Relaxed point defects in NiHf3S6 (P31m)

Each is one defect in a periodic cell, named by the atoms that it adds and removes. Nearby atoms may have rearranged, and its site needn't be the most stable one. Unless it was free, the lattice is the bulk crystal's, which may come from another functional.

Sc in place of one Hf atom (Hf17Ni6S36Sc, atomic moments summing to 1 μB), loosely relaxed in r2SCAN:
60
Lattice="9.4313 5.4451 0 0 10.8903 0 0 0 11.6543" pbc="T T T"
Hf 2.101 3.612 0.047
Hf 5.225 5.431 0
Hf 2.099 7.262 0.001
Hf 5.223 9.068 0.036
Hf 8.396 10.889 0.026
Hf 5.229 12.705 0.015
S 1.023 1.823 1.457
S 4.234 3.602 1.487
S 1.011 5.46 1.472
S 7.295 5.467 1.45
S 4.211 7.282 1.464
S 1.058 9.033 1.46
S 7.374 9.037 1.46
S 4.187 10.9 1.451
S 7.362 12.741 1.452
Ni 3.14 5.44 2.013
Ni 6.326 10.884 2.027
Ni 9.395 16.292 2.123
S 0.01 0.024 4.412
S 3.138 1.82 4.418
S 0 3.632 4.418
S 3.14 5.453 4.36
S 6.286 7.274 4.415
S 3.148 9.085 4.417
S 6.29 10.895 4.363
S 9.422 12.723 4.416
S 6.301 14.524 4.41
Hf 5.251 5.442 5.842
Hf 2.083 7.274 5.846
Hf 8.395 10.89 5.849
Hf 5.232 12.719 5.843
Hf 2.085 3.615 5.868
Hf 8.363 7.287 5.873
Hf 5.23 9.062 5.868
Hf 2.123 10.888 5.877
Hf 8.369 14.5 5.889
S 1.061 1.848 7.307
S 4.22 3.604 7.298
S 1.007 5.459 7.299
S 7.286 5.46 7.302
S 4.203 7.287 7.294
S 1.073 9.046 7.311
S 7.36 9.056 7.315
S 4.159 10.906 7.31
S 7.346 12.736 7.305
Ni 3.136 5.442 7.844
Ni 9.414 5.444 7.847
Ni 6.281 10.892 7.851
S 3.161 1.884 10.228
S 0.025 3.636 10.225
S 6.28 3.635 10.222
S 3.141 5.43 10.176
S 9.394 5.447 10.173
S 0.002 7.256 10.218
S 6.269 7.261 10.219
S 3.176 9.017 10.22
S 6.3 10.896 10.185
Hf 8.36 7.293 11.604
Sc 2.148 10.888 11.576
Hf 8.383 14.505 11.631

Sc in place of one Hf atom (Hf35Ni12S72Sc, charge -1), relaxed in r2SCAN:
120
Lattice="12.575 0 -5.8272 -6.2875 10.8903 -5.8272 6.2875 10.8903 5.8272" pbc="T T T"
S 7.341 9.051 -10.197
S 4.133 10.892 -10.184
S 7.336 12.729 -10.201
Ni 6.241 10.888 -9.638
S 9.429 5.447 -7.302
S 6.282 7.258 -7.253
S 3.145 9.076 -7.251
S 9.429 9.075 -7.253
S 0.007 10.894 -7.307
S 6.281 10.895 -7.301
S 3.143 12.706 -7.252
S 9.427 12.707 -7.254
S 6.286 14.522 -7.252
S 9.429 16.341 -7.302
Sc -4.172 10.887 -5.868
Hf 11.531 1.802 -5.816
Hf 8.38 3.615 -5.807
Hf 5.251 5.44 -5.81
Hf 11.544 5.435 -5.804
Hf 2.082 7.276 -5.808
Hf 8.375 7.266 -5.813
Hf -1.061 9.066 -5.807
Hf 5.234 9.062 -5.81
Hf 11.522 9.061 -5.811
Hf 2.104 10.888 -5.807
Hf 8.394 10.889 -5.814
Hf -1.062 12.711 -5.809
Hf 5.232 12.715 -5.81
Hf 11.519 12.715 -5.812
Hf 2.084 14.501 -5.808
Hf 8.378 14.51 -5.811
Hf 5.251 16.334 -5.811
Hf 11.543 16.34 -5.803
Hf 8.379 18.162 -5.809
Hf 11.537 19.975 -5.813
S 7.348 1.847 -4.364
S 4.21 3.596 -4.36
S 10.493 3.596 -4.364
S 1.01 5.445 -4.36
S 7.294 5.447 -4.362
S 13.585 5.448 -4.361
S -2.077 7.287 -4.356
S 4.212 7.291 -4.363
S 10.495 7.294 -4.364
S 1.08 9.035 -4.36
S 7.357 9.041 -4.363
S 13.64 9.042 -4.364
S -2.096 10.891 -4.382
S 4.157 10.891 -4.361
S 10.438 10.891 -4.364
S 1.077 12.744 -4.36
S 7.353 12.738 -4.363
S 13.637 12.736 -4.363
S -2.073 14.491 -4.356
S 4.214 14.488 -4.362
S 10.498 14.485 -4.363
S 1.01 16.338 -4.361
S 7.294 16.335 -4.362
S 13.585 16.335 -4.362
S 4.206 18.182 -4.361
S 10.491 18.183 -4.365
S 7.351 19.931 -4.363
Ni 3.146 5.444 -3.822
Ni 9.427 5.449 -3.825
Ni 0.042 10.888 -3.822
Ni 6.291 10.887 -3.823
Ni 12.57 10.887 -3.823
Ni 3.145 16.332 -3.822
Ni 9.427 16.326 -3.826
S 3.141 5.454 -1.472
S 9.428 5.451 -1.475
S -0.002 10.894 -1.478
S 6.283 10.894 -1.478
S 12.569 10.894 -1.475
S 3.14 16.335 -1.471
S 9.427 16.337 -1.474
S 3.175 1.863 -1.437
S -0.006 3.629 -1.425
S 6.295 3.645 -1.427
S -0.003 7.258 -1.424
S 6.285 7.26 -1.426
S 12.571 7.263 -1.425
S 3.141 9.074 -1.426
S 9.427 9.077 -1.424
S 15.708 9.069 -1.428
S 3.14 12.708 -1.427
S 9.425 12.705 -1.424
S 15.702 12.713 -1.43
S -0.001 14.524 -1.423
S 6.287 14.521 -1.426
S 12.574 14.518 -1.425
S -0.009 18.15 -1.426
S 6.293 18.136 -1.427
S 3.178 19.917 -1.437
Hf 2.085 3.582 0.024
Hf 5.248 5.44 0.015
Hf 2.089 7.261 0.016
Hf 8.375 7.269 0.019
Hf 5.231 9.061 0.016
Hf 11.519 9.063 0.019
Hf 2.104 10.889 0.014
Hf 8.391 10.887 0.021
Hf 14.693 10.887 0.013
Hf 5.229 12.716 0.015
Hf 11.517 12.715 0.018
Hf 2.09 14.515 0.018
Hf 8.377 14.509 0.022
Hf 5.248 16.335 0.016
Hf 2.082 18.196 0.023
S 4.208 7.295 1.466
S 7.351 9.041 1.467
S 4.146 10.892 1.458
S 10.437 10.892 1.468
S 7.347 12.737 1.466
S 4.211 14.483 1.466
Ni 3.143 5.45 2.003
Ni 6.276 10.887 1.996
Ni 12.571 10.888 2
Ni 3.142 16.325 2.003
S 6.232 10.894 4.33
